Relaxed surfaces of Y4ON3 (Pm-3m)

Miller indices refer to the conventional cell with roughly a = 4.9 Å. A slab's termination, or an adsorbate's site, needn't be the most stable one. Unless it was free, the lattice is the bulk crystal's, which may come from another functional.

A (100) slab (9 N, 3 O and 12 Y atoms), relaxed in r2SCAN with the first 8 atoms held:
24
Lattice="4.8643 0 0 0 4.8643 0 0 0 27.4607" pbc="T T F"
Y 0 0 12.514
N 2.432 0 12.514
N 0 2.432 12.514
Y 2.432 2.432 12.514
N 0 0 14.946
Y 2.432 0 14.946
Y 0 2.432 14.946
O 2.432 2.432 14.946
Y 0 0 7.712
N 2.432 0 7.736
N 0 2.432 7.736
Y 2.432 2.432 7.659
N 0 0 10.033
O 2.432 2.432 10.031
Y 2.432 0 10.095
Y 0 2.432 10.095
Y 2.432 2.432 17.349
Y 0 0 17.357
N 2.432 0 17.446
N 0 2.432 17.446
Y 2.432 0 19.722
Y 0 2.432 19.722
O 2.432 2.432 19.723
N 0 0 19.798
